Relaxed surfaces of ReTa7RhNb7O40 (P1)

Miller indices refer to the conventional cell with roughly a = 9.1 Å, b = 9.1 Å, c = 12.2 Å, alpha = 89.9°, beta = 90.1°, gamma = 102.7°. A slab's termination, or an adsorbate's site, needn't be the most stable one. Unless it was free, the lattice is the bulk crystal's, which may come from another functional.

A (001) slab (7 Nb, 40 O, 1 Re, 1 Rh and 7 Ta atoms), relaxed in r2SCAN with the first 24 atoms held:
56
Lattice="9.07 0 0 -2.0092 8.8882 0 0 0 28.4721" pbc="T T F"
Nb 3.784 0.59 11.819
Nb 7.396 5.26 11.907
O 8.07 1.049 12.221
O 2.508 5.253 12.157
O 7.048 7.135 12.422
O 5.463 4.976 12.549
O 3.717 2.563 12.621
O 1.9 0.491 12.662
Ta 3.795 4.332 13.046
Ta -1.789 8.846 13.071
O 4.515 0.081 13.615
O -0.987 4.618 13.576
O 3.564 4.555 14.927
O 7.066 8.85 14.924
Ta -0.726 4.194 15.374
Ta 2.745 8.68 15.417
O 8.066 2.427 15.637
O 2.45 6.92 15.819
O 6.488 0.215 15.896
O 0.955 4.613 15.871
O 3.577 0.839 16.385
O 7.137 5.201 16.415
Nb 8.313 0.6 16.623
Nb 2.823 5.069 16.637
O 2.005 2.184 7.633
O 5.262 6.756 7.642
Ta 1.512 2.353 9.281
Re 5.129 6.806 9.324
O -0.386 1.79 9.439
O 1.631 4.139 9.727
O 3.574 6.186 9.789
O 5.3 8.445 9.866
O 6.413 5.851 10.029
O 2.714 1.327 10.347
Rh 1.727 5.901 10.553
Nb 7.245 1.692 10.662
O 5.464 1.171 10.88
O 7.168 3.464 11.072
O -0.061 5.629 11.201
O 1.772 7.774 11.238
O 0.901 1.312 17.343
O 2.815 3.35 17.438
O 4.455 5.758 17.389
O 6.349 7.784 17.422
Nb 2.732 1.454 17.928
Nb 6.302 5.872 17.94
O 7.305 1.454 18.071
O 1.741 5.822 18.117
O 0.565 8.655 18.822
O 6.095 4.222 18.88
O 4.284 1.774 19.031
O -1.259 6.234 19.056
Ta 6.093 2.347 19.241
Ta 0.567 6.791 19.245
O 6.6 2.072 20.861
O 1.077 6.573 20.874

A (100) slab (14 Nb, 80 O, 2 Re, 2 Rh and 14 Ta atoms), relaxed in r2SCAN with the first 66 atoms held:
112
Lattice="9.1124 0 0 -0.0178 12.2689 0 0 0 34.267" pbc="T T F"
Ta 7.023 8.087 11.748
Ta 2.251 10.389 11.742
O 4.247 1.731 11.78
O 8.782 4.782 11.908
O 3.5 6.184 12.719
O 8.119 12.265 12.707
O 7.172 7.69 13.506
O 2.289 10.898 13.471
Ta 4.471 2.029 13.615
Ta 9.066 4.328 13.68
O 8.804 2.48 13.873
O 4.267 3.784 13.968
O 6.189 1.501 14.061
O 1.638 4.743 14.161
Nb 8.023 0.782 14.432
Rh 3.437 5.513 14.528
O 3.249 1.004 14.565
O 7.855 5.25 14.721
O 5.226 6.237 14.944
O 0.634 0.151 15.085
O 2.571 7.195 15.152
O 7.142 11.424 15.193
Nb 6.854 6.859 15.371
O 4.21 10.859 15.438
Nb 2.321 11.677 15.389
O 8.793 7.664 15.735
O 6.196 8.659 15.959
O 1.657 9.971 16.01
Ta 5.861 10.462 16.117
Ta 1.388 8.091 16.199
O 7.736 1.645 16.297
O 3.321 4.824 16.423
O 2.592 0.116 17.176
O 6.927 6.201 17.207
O 5.892 10.953 17.898
Ta 8.054 2.02 18.041
O 1.65 7.607 17.97
Re 3.507 4.335 18.066
O 3.393 2.606 18.167
O 0.721 1.688 18.422
O 7.658 3.799 18.364
O 5.04 4.841 18.648
Nb 2.413 0.745 18.947
Nb 7.224 5.632 18.958
O 6.953 0.957 19.08
O 2.285 5.063 19.05
O 8.929 6.141 19.318
O 4.199 0.253 19.467
O 6.357 7.29 19.649
O 1.499 11.483 19.627
Nb 5.865 11.693 19.758
Nb 1.499 6.978 19.923
O 7.701 10.708 19.927
O 3.406 7.493 19.994
O 0.723 8.65 20.441
O 5.074 9.997 20.373
O 2.247 1.79 20.626
Ta 5.023 8.147 20.594
Ta 0.251 10.449 20.589
O 6.782 4.842 20.755
O 6.137 0.056 21.553
O 1.5 6.244 21.565
O 0.289 10.958 22.318
O 5.173 7.749 22.352
Ta 2.471 2.089 22.462
Ta 7.066 4.387 22.527
O 0.643 1.839 7.298
O 5.549 4.706 7.522
O 8.884 6.152 8.349
O 4.744 12.176 8.371
Ta 0.903 1.945 9.006
Re 5.573 4.292 9.154
O 5.304 2.58 9.32
O 2.693 1.517 9.375
O 0.613 3.731 9.536
O 7.11 4.696 9.816
Nb 4.366 0.646 9.856
O 8.853 0.663 9.874
Nb 0.138 5.587 9.913
O 4.352 5.237 10.002
O 1.938 6.292 10.251
O 6.247 0.111 10.613
O 3.451 11.414 10.804
O 8.33 7.2 10.861
O 5.374 7.528 11.037
O 0.59 10.635 11.043
Nb 7.87 11.706 10.952
Nb 3.501 6.866 11.103
O 7.172 9.899 11.343
O 2.817 8.605 11.502
O 6.702 2.562 22.944
O 2.262 3.822 22.884
O 4.209 1.588 22.983
O 8.771 4.746 22.979
Nb 5.999 0.79 23.23
O 1.228 1.027 23.369
Rh 1.412 5.584 23.39
O 5.897 5.424 23.519
O 3.243 6.296 24.011
O 0.366 7.172 23.984
O 7.717 0.309 24.114
Nb 4.861 7.099 24.118
Nb 0.244 11.635 24.099
O 5.064 11.76 24.314
O 4.134 8.835 24.689
O 8.64 10.032 24.757
O 1.966 11.231 24.89
O 6.538 7.533 25.054
Ta 8.388 8.094 25.145
Ta 3.782 10.631 25.202
O 8.955 7.797 26.748
O 4.088 10.767 26.885
